Relaxed structures from a DFT study of these cases:
- the sublimation In2(C5H9O2)2(Et)4(s) → In2(C5H9O2)2(Et)4(g) (C5H9O2 has SMILES [O-]CC1CCCO1); molecular crystal, 4 formula units per primitive cell, hypothetical packing copied from the Al analogue
- the sublimation 1/2 In2(C5H9O2)2(Et)4(s) → InC9H19O2(g) (C5H9O2 has SMILES [O-]CC1CCCO1); molecular crystal, 4 formula units per primitive cell, hypothetical packing copied from the Al analogue
- solid In2(C5H9O2)2(Et)4 (C5H9O2 has SMILES [O-]CC1CCCO1); molecular crystal, 4 formula units per primitive cell, hypothetical packing copied from the Al analogue
- gaseous In2(C5H9O2)2(Et)4 (C5H9O2 has SMILES [O-]CC1CCCO1); 4 formula units per primitive cell, hypothetical packing copied from the Al analogue
- gaseous InC9H19O2, the monomer of In2(C5H9O2)2(Et)4 (C5H9O2 has SMILES [O-]CC1CCCO1); 4 formula units per primitive cell, hypothetical packing copied from the Al analogue

They can include metastable forms, forms that only their symmetry keeps from distorting, and reference structures, such as a clean host or a free molecule. Many lattices were held, and may come from another functional.

The crystal (InC9H19O2), relaxed in rev-vdW-DF2 with the lattice free:
{"group": "P2_1/c", "cell": {"a": 15.511, "b": 8.12, "c": 22.747, "beta": 126.55}, "sites": [["C", "4e", 0.0233, 0.0644, 0.2053], ["C", "4e", 0.0545, 0.7416, 0.8942], ["C", "4e", 0.0799, 0.5991, 0.3713], ["C", "4e", 0.0913, 0.7392, 0.9728], ["C", "4e", 0.1096, 0.128, 0.1988], ["C", "4e", 0.1255, 0.6799, 0.1611], ["C", "4e", 0.1501, 0.6208, 0.2336], ["C", "4e", 0.1712, 0.1491, 0.0534], ["C", "4e", 0.1873, 0.1912, 0.3981], ["C", "4e", 0.2266, 0.1965, 0.5995], ["C", "4e", 0.2467, 0.0393, 0.3991], ["C", "4e", 0.3818, 0.5283, 0.7552], ["C", "4e", 0.4148, 0.7169, 0.5703], ["C", "4e", 0.4229, 0.7381, 0.8421], ["C", "4e", 0.4451, 0.6944, 0.2898], ["C", "4e", 0.4612, 0.6487, 0.7596], ["C", "4e", 0.4649, 0.1982, 0.8926], ["C", "4e", 0.4764, 0.2092, 0.5804], ["H", "4e", 0.0244, 0.1359, 0.2469], ["H", "4e", 0.0334, 0.5668, 0.7203], ["H", "4e", 0.0488, 0.7478, 0.1283], ["H", "4e", 0.0614, 0.6473, 0.4826], ["H", "4e", 0.0844, 0.5444, 0.2243], ["H", "4e", 0.0858, 0.6315, 0.8841], ["H", "4e", 0.0958, 0.0015, 0.9091], ["H", "4e", 0.107, 0.1808, 0.9959], ["H", "4e", 0.1127, 0.1588, 0.3916], ["H", "4e", 0.1283, 0.0367, 0.1717], ["H", "4e", 0.1334, 0.077, 0.0735], ["H", "4e", 0.1509, 0.6122, 0.3717], ["H", "4e", 0.1634, 0.7242, 0.2699], ["H", "4e", 0.1649, 0.2235, 0.8532], ["H", "4e", 0.1804, 0.7437, 0.0099], ["H", "4e", 0.1848, 0.165, 0.2511], ["H", "4e", 0.1881, 0.7348, 0.6708], ["H", "4e", 0.1965, 0.5328, 0.8482], ["H", "4e", 0.2227, 0.5429, 0.2646], ["H", "4e", 0.2274, 0.0655, 0.0531], ["H", "4e", 0.2372, 0.2379, 0.9495], ["H", "4e", 0.2671, 0.1295, 0.58], ["H", "4e", 0.269, 0.5434, 0.9447], ["H", "4e", 0.2886, 0.2284, 0.6573], ["H", "4e", 0.3024, 0.5336, 0.7014], ["H", "4e", 0.3666, 0.6859, 0.3449], ["H", "4e", 0.3696, 0.7292, 0.5104], ["H", "4e", 0.3758, 0.6229, 0.2455], ["H", "4e", 0.3806, 0.6098, 0.5801], ["H", "4e", 0.3967, 0.6726, 0.0895], ["H", "4e", 0.4099, 0.1003, 0.2663], ["H", "4e", 0.4161, 0.1408, 0.5826], ["H", "4e", 0.4189, 0.1833, 0.8328], ["H", "4e", 0.4411, 0.1687, 0.0554], ["H", "4e", 0.445, 0.6679, 0.706], ["H", "4e", 0.4494, 0.0867, 0.9129], ["H", "4e", 0.4559, 0.1034, 0.7021], ["H", "4e", 0.4839, 0.1135, 0.1817], ["In", "4e", 0.1143, 0.0212, 0.593], ["In", "4e", 0.3977, 0.0979, 0.4166], ["O", "4e", 0.053, 0.5962, 0.9855], ["O", "4e", 0.0628, 0.2257, 0.654], ["O", "4e", 0.3691, 0.58, 0.8108], ["O", "4e", 0.4969, 0.6236, 0.9606]]}

A free molecule (18 C, 38 H, 2 In and 4 O atoms), relaxed in rev-vdW-DF2:
62
pbc="F F F"
H -0.955 -3.419 0.666
H -2.035 -4.05 1.923
H -0.352 -3.649 2.316
H 2.101 1.872 1.002
H 2.754 2.477 2.54
H 1.038 2.706 2.146
H 0.955 3.419 -0.666
H 2.035 4.05 -1.923
H 0.352 3.649 -2.316
H -2.101 -1.872 -1.002
H -2.754 -2.477 -2.54
H -1.038 -2.706 -2.146
H -2.412 2.033 4.597
H -0.678 2.256 4.191
H 2.412 -2.033 -4.597
H 0.678 -2.256 -4.191
H -2.177 2.484 -0.462
H -0.879 2.987 0.66
H 2.177 -2.484 0.462
H 0.879 -2.987 -0.66
H -2.448 4.381 3.965
H -1.163 4.147 2.752
H 2.448 -4.381 -3.965
H 1.163 -4.147 -2.752
H -3.172 4.078 1.343
H -4.081 3.18 2.585
H 3.172 -4.078 -1.343
H 4.081 -3.18 -2.585
H -3.349 1.28 1.31
H 3.349 -1.28 -1.31
H -1.959 -1.818 3.129
H -2.513 -1.579 1.468
H 1.315 0.774 3.8
H 2.396 -0.039 2.662
H 1.959 1.818 -3.129
H 2.513 1.579 -1.468
H -1.315 -0.774 -3.8
H -2.396 0.039 -2.662
O -1.832 1.38 2.707
O 1.832 -1.38 -2.707
O -0.901 0.964 0.151
O 0.901 -0.964 -0.151
C -1.226 -3.322 1.728
C 1.876 1.993 2.074
C 1.226 3.322 -1.728
C -1.876 -1.993 -2.074
C -1.705 2.324 3.799
C 1.705 -2.324 -3.799
C -1.584 2.159 0.421
C 1.584 -2.159 -0.421
C -2.053 3.686 3.21
C 2.053 -3.686 -3.21
C -3.086 3.317 2.134
C 3.086 -3.317 -2.134
C -2.552 1.99 1.591
C 2.552 -1.99 -1.591
C -1.647 -1.892 2.075
C 1.538 0.651 2.728
C 1.647 1.892 -2.075
C -1.538 -0.651 -2.728
In -0.144 -0.343 1.75
In 0.144 0.343 -1.75

A free molecule (18 C, 38 H, 2 In and 4 O atoms), relaxed in rev-vdW-DF2:
62
pbc="F F F"
H -0.975 -2.874 1.53
H -1.272 -2.688 3.272
H -0.12 -1.622 2.437
H -2.348 0.526 -3.07
H -1.082 1.631 -2.51
H -2.601 2.279 -3.165
H 2.076 3.562 -0.826
H 1.565 3.747 -2.519
H 0.427 3.129 -1.299
H 2.89 -2.752 -0.447
H 2.893 -3.334 1.229
H 1.371 -2.821 0.464
H -4.366 -2.871 -1.922
H -4.15 -1.129 -2.297
H 4.199 2.997 2.258
H 4.138 1.205 2.164
H 0.666 -2.228 -2.19
H -0.503 -1.052 -2.866
H -0.762 2.11 2.609
H 0.441 0.814 2.878
H -3.658 -3.033 -4.247
H -2.586 -1.618 -4.091
H 3.671 2.44 4.584
H 2.638 1.074 4.081
H -0.989 -3.456 -3.8
H -2.172 -4.413 -2.874
H 0.97 2.852 4.398
H 2.069 4.078 3.72
H -1.084 -3.417 -0.991
H 0.932 3.596 1.672
H -2.348 -0.424 2.853
H -3.183 -1.668 1.91
H -3.866 1.277 -1.174
H -2.641 2.435 -0.641
H 1.374 1.225 -2.746
H 3.005 1.655 -2.21
H 2.27 -1.025 2.058
H 3.741 -0.918 1.079
O -2.574 -2.015 -1.286
O 2.428 2.172 1.521
O -0.124 -0.883 -0.818
O -0.054 1.198 0.881
C -1.093 -2.131 2.334
C -2.172 1.476 -2.538
C 1.478 3.101 -1.628
C 2.444 -2.589 0.548
C -3.643 -2.105 -2.259
C 3.562 2.106 2.417
C -0.271 -1.673 -1.971
C 0.16 1.649 2.195
C -2.972 -2.506 -3.568
C 2.964 2.093 3.817
C -1.816 -3.391 -3.077
C 1.755 3.025 3.646
C -1.383 -2.704 -1.779
C 1.264 2.704 2.23
C -2.221 -1.144 2.027
C -2.779 1.458 -1.133
C 1.944 1.67 -1.913
C 2.665 -1.154 1.036
In -1.854 0.002 0.206
In 1.662 0.349 -0.198

A free molecule (9 C, 19 H, 1 In and 2 O atoms), relaxed in rev-vdW-DF2:
31
pbc="F F F"
H 0.925 3.252 3.163
H -0.272 2.772 4.381
H -0.773 3.048 2.703
H 2.746 0.168 -1.668
H 2.374 1.463 -2.829
H 1.125 0.296 -2.362
H 0.936 -3.161 0.191
H 1.061 -1.894 -1.062
H -2.792 0.135 -0.901
H -1.296 0.845 -1.595
H -2.454 -1.378 -2.774
H -0.681 -1.251 -2.648
H -1.092 -3.347 -1.454
H -2.585 -2.706 -0.72
H -1.105 -2.18 1.1
H -0.602 0.541 3.184
H 1.089 0.741 3.65
H 0.74 2.482 -1.122
H 2.388 2.438 -0.503
O 1.473 -1.302 0.908
O -1.018 -0.4 0.046
C 0.031 2.629 3.328
C 1.971 0.887 -1.977
C 0.757 -2.08 -0.002
C -1.741 -0.068 -1.172
C -1.615 -1.292 -2.068
C -1.568 -2.441 -1.049
C -0.756 -1.857 0.105
C 0.295 1.156 3.008
C 1.55 1.797 -0.821
In 0.89 0.707 0.96

A free molecule (9 C, 19 H, 1 In and 2 O atoms), relaxed in rev-vdW-DF2:
31
pbc="F F F"
H 0.319 -2.477 -2.149
H 1.739 -3.382 -2.711
H 1.805 -1.608 -2.574
H 0.734 1.507 3.834
H -0.176 1.489 2.313
H 1.558 1.832 2.292
H 0.804 2.238 -1.802
H 0.32 2.182 -0.084
H -2.772 -0.897 0.025
H -1.83 -0.363 1.458
H -3.541 1.406 0.188
H -1.958 1.966 0.787
H -1.793 2.53 -1.588
H -2.649 1.041 -2.064
H -0.416 0.187 -2.302
H 3.007 -2.721 -0.613
H 1.509 -3.548 -0.164
H 0.281 -0.901 3.048
H 2.006 -0.557 3.145
O 1.729 0.757 -0.702
O -0.793 -0.366 -0.344
C 1.418 -2.522 -2.097
C 0.786 1.211 2.772
C 0.605 1.544 -0.956
C -2.031 -0.165 0.394
C -2.454 1.267 0.097
C -1.94 1.469 -1.337
C -0.617 0.706 -1.351
C 1.908 -2.645 -0.653
C 1.082 -0.282 2.611
In 1.36 -0.898 0.53
